Relaxed structures from a DFT study of CoCp2 adsorbed on bare Cu(111)

They can include metastable forms and reference structures, such as a clean host or a free molecule. Learned potentials proposed many of the starting structures, and made any amorphous part.

A slab (C10CoCu64H10, net moment 0.5 μB), relaxed in r2SCAN+rVV10 with the first 32 atoms held:
85
Lattice="10.07 0 0 -5.035 8.7209 0 0 0 27" pbc="T T F"
Cu 0 1.454 5
Cu 2.518 1.454 5
Cu 5.035 1.454 5
Cu 7.553 1.454 5
Cu -1.259 3.634 5
Cu 1.259 3.634 5
Cu 3.776 3.634 5
Cu 6.294 3.634 5
Cu -2.518 5.814 5
Cu 0 5.814 5
Cu 2.518 5.814 5
Cu 5.035 5.814 5
Cu -3.776 7.994 5
Cu -1.259 7.994 5
Cu 1.259 7.994 5
Cu 3.776 7.994 5
Cu 1.259 0.727 7.056
Cu 3.776 0.727 7.056
Cu 6.294 0.727 7.056
Cu 8.811 0.727 7.056
Cu 0 2.907 7.056
Cu 2.518 2.907 7.056
Cu 5.035 2.907 7.056
Cu 7.553 2.907 7.056
Cu -1.259 5.087 7.056
Cu 1.259 5.087 7.056
Cu 3.776 5.087 7.056
Cu 6.294 5.087 7.056
Cu -2.518 7.267 7.056
Cu 0 7.267 7.056
Cu 2.518 7.267 7.056
Cu 5.035 7.267 7.056
Cu 2.48 0.023 9.098
Cu 4.998 0.024 9.098
Cu 7.518 0.023 9.096
Cu 10.03 0.023 9.094
Cu 1.22 2.2 9.096
Cu 3.739 2.204 9.1
Cu 6.258 2.201 9.099
Cu 8.774 2.199 9.096
Cu -0.036 4.381 9.096
Cu 2.481 4.381 9.098
Cu 4.996 4.382 9.1
Cu 7.513 4.381 9.099
Cu -1.297 6.562 9.113
Cu 1.223 6.562 9.096
Cu 3.739 6.565 9.095
Cu 6.256 6.562 9.098
Cu -0.047 1.481 11.139
Cu 2.467 1.489 11.133
Cu 4.989 1.488 11.133
Cu 7.507 1.48 11.139
Cu -1.305 3.651 11.119
Cu 1.217 3.655 11.132
Cu 3.727 3.662 11.143
Cu 6.24 3.656 11.132
Cu -2.58 5.832 11.133
Cu -0.031 5.832 11.127
Cu 2.478 5.84 11.132
Cu 4.979 5.84 11.132
Cu -3.833 8.028 11.117
Cu -1.304 8.039 11.131
Cu 1.221 8.026 11.119
Cu 3.729 8.022 11.139
H -1.633 4.283 13.921
C -1.497 5.354 13.909
C -0.243 6.042 13.94
C -2.53 6.332 13.929
C -0.503 7.447 13.93
C -1.915 7.627 13.949
H 0.732 5.579 13.968
H 6.478 6.136 13.957
H 0.24 8.23 13.959
H -2.435 8.573 13.985
Co -1.338 6.543 15.594
H -1.643 4.249 17.206
H 0.723 5.535 17.2
C -0.249 6 17.241
H 6.479 6.107 17.215
H -2.427 8.536 17.246
C -1.503 5.318 17.25
C -2.53 6.298 17.252
C -0.503 7.403 17.28
C -1.911 7.588 17.267
H 0.242 8.183 17.262

A slab (C10CoCu64H10, net moment 0.4 μB), relaxed in r2SCAN+rVV10 with the first 32 atoms held:
85
Lattice="10.07 0 0 -5.035 8.7209 0 0 0 27" pbc="T T F"
Cu 0 1.454 5
Cu 2.518 1.454 5
Cu 5.035 1.454 5
Cu 7.553 1.454 5
Cu -1.259 3.634 5
Cu 1.259 3.634 5
Cu 3.776 3.634 5
Cu 6.294 3.634 5
Cu -2.518 5.814 5
Cu 0 5.814 5
Cu 2.518 5.814 5
Cu 5.035 5.814 5
Cu -3.776 7.994 5
Cu -1.259 7.994 5
Cu 1.259 7.994 5
Cu 3.776 7.994 5
Cu 1.259 0.727 7.056
Cu 3.776 0.727 7.056
Cu 6.294 0.727 7.056
Cu 8.811 0.727 7.056
Cu 0 2.907 7.056
Cu 2.518 2.907 7.056
Cu 5.035 2.907 7.056
Cu 7.553 2.907 7.056
Cu -1.259 5.087 7.056
Cu 1.259 5.087 7.056
Cu 3.776 5.087 7.056
Cu 6.294 5.087 7.056
Cu -2.518 7.267 7.056
Cu 0 7.267 7.056
Cu 2.518 7.267 7.056
Cu 5.035 7.267 7.056
Cu 2.484 0.022 9.098
Cu 4.998 0.022 9.102
Cu 7.513 0.022 9.097
Cu 10.033 0.021 9.092
Cu 1.225 2.204 9.097
Cu 3.741 2.201 9.102
Cu 6.255 2.201 9.101
Cu 8.773 2.204 9.097
Cu -0.037 4.382 9.104
Cu 2.481 4.381 9.102
Cu 4.998 4.378 9.098
Cu 7.515 4.381 9.102
Cu -1.294 6.562 9.101
Cu 1.221 6.562 9.102
Cu 3.737 6.56 9.094
Cu 6.259 6.561 9.095
Cu -0.045 1.482 11.116
Cu 2.472 1.48 11.137
Cu 4.989 1.479 11.142
Cu 7.506 1.48 11.13
Cu -1.305 3.66 11.141
Cu 1.214 3.66 11.14
Cu 3.73 3.66 11.14
Cu 6.248 3.66 11.14
Cu -2.563 5.84 11.133
Cu -0.046 5.841 11.142
Cu 2.471 5.841 11.136
Cu 4.989 5.838 11.117
Cu -3.822 8.023 11.123
Cu -1.306 8.021 11.14
Cu 1.213 8.021 11.139
Cu 3.731 8.018 11.122
H 8.117 0.328 13.704
H 0.538 1.314 13.694
H 4.293 6.071 13.693
H -3.288 7.058 13.716
C 8.69 0.604 14.58
C -0.064 1.126 14.575
C 4.889 6.261 14.577
C -3.866 6.784 14.59
Co 4.926 8.055 15.59
C 8.29 0.437 15.944
C 0.352 1.284 15.934
C 4.464 6.105 15.934
C -3.474 6.954 15.956
H 7.347 0.027 16.273
H 1.322 1.632 16.255
H 3.492 5.758 16.25
H -2.534 7.365 16.29
C 9.346 0.896 16.782
C 5.535 6.496 16.788
H 9.357 0.88 17.861
H 5.517 6.514 17.867

A slab (C10CoCu64H10, net moment 0.4 μB), relaxed in r2SCAN+rVV10 with the first 32 atoms held:
85
Lattice="10.07 0 0 -5.035 8.7209 0 0 0 27" pbc="T T F"
Cu 0 1.454 5
Cu 2.518 1.454 5
Cu 5.035 1.454 5
Cu 7.553 1.454 5
Cu -1.259 3.634 5
Cu 1.259 3.634 5
Cu 3.776 3.634 5
Cu 6.294 3.634 5
Cu -2.518 5.814 5
Cu 0 5.814 5
Cu 2.518 5.814 5
Cu 5.035 5.814 5
Cu -3.776 7.994 5
Cu -1.259 7.994 5
Cu 1.259 7.994 5
Cu 3.776 7.994 5
Cu 1.259 0.727 7.056
Cu 3.776 0.727 7.056
Cu 6.294 0.727 7.056
Cu 8.811 0.727 7.056
Cu 0 2.907 7.056
Cu 2.518 2.907 7.056
Cu 5.035 2.907 7.056
Cu 7.553 2.907 7.056
Cu -1.259 5.087 7.056
Cu 1.259 5.087 7.056
Cu 3.776 5.087 7.056
Cu 6.294 5.087 7.056
Cu -2.518 7.267 7.056
Cu 0 7.267 7.056
Cu 2.518 7.267 7.056
Cu 5.035 7.267 7.056
Cu 2.478 0.023 9.098
Cu 4.999 0.023 9.094
Cu 7.518 0.023 9.098
Cu 10.034 0.023 9.101
Cu 1.222 2.199 9.1
Cu 3.739 2.201 9.102
Cu 6.258 2.202 9.102
Cu 8.775 2.201 9.104
Cu -0.038 4.379 9.097
Cu 2.482 4.379 9.097
Cu 4.999 4.381 9.104
Cu 7.515 4.379 9.101
Cu -1.297 6.561 9.094
Cu 1.222 6.562 9.094
Cu 3.743 6.562 9.097
Cu 6.256 6.563 9.101
Cu -0.046 1.48 11.142
Cu 2.472 1.48 11.14
Cu 4.99 1.48 11.135
Cu 7.507 1.478 11.142
Cu -1.304 3.661 11.141
Cu 1.212 3.659 11.129
Cu 3.73 3.659 11.14
Cu 6.249 3.66 11.142
Cu -2.564 5.84 11.129
Cu -0.045 5.839 11.124
Cu 2.474 5.839 11.118
Cu 4.989 5.841 11.141
Cu -3.822 8.021 11.14
Cu -1.306 8.022 11.117
Cu 1.213 8.021 11.126
Cu 3.731 8.022 11.133
H 1.38 4.798 13.723
H -1.544 6.098 13.73
H 2.492 7.231 13.713
H -0.438 8.535 13.682
C 1.682 5.356 14.601
C 2.27 6.643 14.595
C -1.324 6.707 14.598
C -0.74 7.997 14.572
Co 0.473 6.688 15.603
C -0.546 8.418 15.925
C 1.49 4.965 15.964
C -1.496 6.33 15.967
C 2.442 7.053 15.955
H 4.947 0.626 16.231
H 1.032 4.045 16.293
H -1.89 5.386 16.311
H 2.838 8.005 16.276
C 1.997 5.999 16.803
C -1.05 7.404 16.789
H 1.976 6.013 17.881
H -1.028 7.416 17.868

A slab (C10CoCu64H10), relaxed in rev-vdW-DF2 with the first 32 atoms held:
85
Lattice="10.204 0 0 -5.102 8.8369 0 0 0 27.3591" pbc="T T F"
Cu 0 1.473 5.066
Cu 2.551 1.473 5.066
Cu 5.102 1.473 5.066
Cu 7.653 1.473 5.066
Cu -1.276 3.682 5.066
Cu 1.276 3.682 5.066
Cu 3.826 3.682 5.066
Cu 6.378 3.682 5.066
Cu -2.551 5.891 5.066
Cu 0 5.891 5.066
Cu 2.551 5.891 5.066
Cu 5.102 5.891 5.066
Cu -3.826 8.1 5.066
Cu -1.276 8.1 5.066
Cu 1.276 8.1 5.066
Cu 3.826 8.1 5.066
Cu 1.276 0.737 7.15
Cu 3.826 0.737 7.15
Cu 6.378 0.737 7.15
Cu 8.928 0.737 7.15
Cu 0 2.946 7.15
Cu 2.551 2.946 7.15
Cu 5.102 2.946 7.15
Cu 7.653 2.946 7.15
Cu -1.276 5.155 7.15
Cu 1.276 5.155 7.15
Cu 3.826 5.155 7.15
Cu 6.378 5.155 7.15
Cu -2.551 7.364 7.15
Cu 0 7.364 7.15
Cu 2.552 7.364 7.15
Cu 5.102 7.364 7.15
Cu 2.516 0.021 9.215
Cu 5.069 0.022 9.215
Cu 7.621 0.021 9.216
Cu 10.167 0.021 9.215
Cu 1.24 2.227 9.217
Cu 3.792 2.23 9.22
Cu 6.344 2.228 9.219
Cu 8.894 2.225 9.216
Cu -0.032 4.437 9.214
Cu 2.518 4.437 9.218
Cu 5.066 4.437 9.219
Cu 7.617 4.435 9.215
Cu -1.311 6.647 9.224
Cu 1.244 6.647 9.214
Cu 3.792 6.649 9.217
Cu 6.341 6.647 9.214
Cu -0.041 1.496 11.29
Cu 2.507 1.5 11.286
Cu 5.062 1.5 11.285
Cu 7.614 1.495 11.291
Cu -1.315 3.697 11.267
Cu 1.238 3.701 11.283
Cu 3.784 3.706 11.293
Cu 6.332 3.7 11.282
Cu -2.606 5.905 11.272
Cu -0.027 5.908 11.271
Cu 2.515 5.914 11.284
Cu 5.053 5.914 11.283
Cu -3.874 8.128 11.269
Cu -1.314 8.137 11.271
Cu 1.242 8.127 11.27
Cu 3.786 8.124 11.29
C -1.045 5.415 14.15
C -2.392 5.902 14.139
H -0.744 4.37 14.158
H 6.911 5.293 14.153
C -0.165 6.546 14.168
H 0.922 6.509 14.197
C -2.344 7.334 14.166
C -0.968 7.732 14.174
H -3.203 8.002 14.184
H -0.598 8.754 14.209
Co -1.392 6.566 15.824
H -0.771 4.327 17.429
H 6.89 5.258 17.43
C -1.069 5.372 17.471
C -2.412 5.863 17.473
C -0.185 6.498 17.493
H 0.9 6.457 17.47
C -2.359 7.293 17.491
C -0.983 7.685 17.508
H -3.214 7.964 17.468
H -0.61 8.705 17.498

A slab (C10CoCu64H10, net moment 0.5 μB), relaxed in vdW-DF2 with the first 32 atoms held:
85
Lattice="10.6168 0 0 -5.3084 9.1944 0 0 0 28.4661" pbc="T T F"
Cu 0 1.533 5.271
Cu 2.655 1.533 5.271
Cu 5.308 1.533 5.271
Cu 7.963 1.533 5.271
Cu -1.327 3.831 5.271
Cu 1.327 3.831 5.271
Cu 3.981 3.831 5.271
Cu 6.636 3.831 5.271
Cu -2.655 6.13 5.271
Cu 0 6.13 5.271
Cu 2.655 6.13 5.271
Cu 5.308 6.13 5.271
Cu -3.981 8.428 5.271
Cu -1.327 8.428 5.271
Cu 1.327 8.428 5.271
Cu 3.981 8.428 5.271
Cu 1.327 0.766 7.439
Cu 3.981 0.766 7.439
Cu 6.636 0.766 7.439
Cu 9.289 0.766 7.439
Cu 0 3.065 7.439
Cu 2.655 3.065 7.439
Cu 5.308 3.065 7.439
Cu 7.963 3.065 7.439
Cu -1.327 5.363 7.439
Cu 1.327 5.363 7.439
Cu 3.981 5.363 7.439
Cu 6.636 5.363 7.439
Cu -2.655 7.662 7.439
Cu 0 7.662 7.439
Cu 2.655 7.662 7.439
Cu 5.308 7.662 7.439
Cu 2.628 0.016 9.586
Cu 5.288 0.017 9.585
Cu 7.941 0.015 9.59
Cu 10.591 0.015 9.59
Cu 1.303 2.312 9.591
Cu 3.957 2.313 9.593
Cu 6.612 2.312 9.592
Cu 9.266 2.309 9.59
Cu -0.022 4.608 9.585
Cu 2.631 4.61 9.592
Cu 5.283 4.61 9.592
Cu 7.937 4.606 9.585
Cu -1.351 6.909 9.588
Cu 1.307 6.91 9.584
Cu 3.957 6.91 9.59
Cu 6.608 6.911 9.585
Cu -1.349 3.839 11.739
Cu -2.688 6.135 11.723
Cu -0.013 6.139 11.725
Cu -4.007 8.444 11.741
Cu 1.309 8.444 11.741
Cu -1.347 8.451 11.727
Cu -0.022 1.545 11.757
Cu 2.63 1.547 11.753
Cu 5.286 1.547 11.752
Cu 7.941 1.545 11.756
Cu 1.306 3.842 11.752
Cu 3.958 3.844 11.757
Cu 6.61 3.841 11.75
Cu 2.634 6.143 11.753
Cu 5.281 6.143 11.751
Cu 3.959 8.441 11.756
H -0.961 4.579 15.004
C -1.213 5.628 15.014
H 7.162 5.616 15.006
C -2.533 6.176 15.007
H 0.799 6.629 15.017
C -0.276 6.718 15.018
C -2.414 7.605 15.041
C -1.02 7.94 15.023
H -0.606 8.935 15.032
H -3.233 8.307 15.051
Co -1.485 6.796 16.77
H -0.938 4.546 18.474
C -1.194 5.593 18.505
H 7.182 5.571 18.509
C -2.517 6.135 18.527
H 0.811 6.603 18.492
C -0.263 6.687 18.515
C -2.405 7.564 18.528
C -1.011 7.904 18.539
H -3.226 8.263 18.52
H -0.602 8.902 18.532
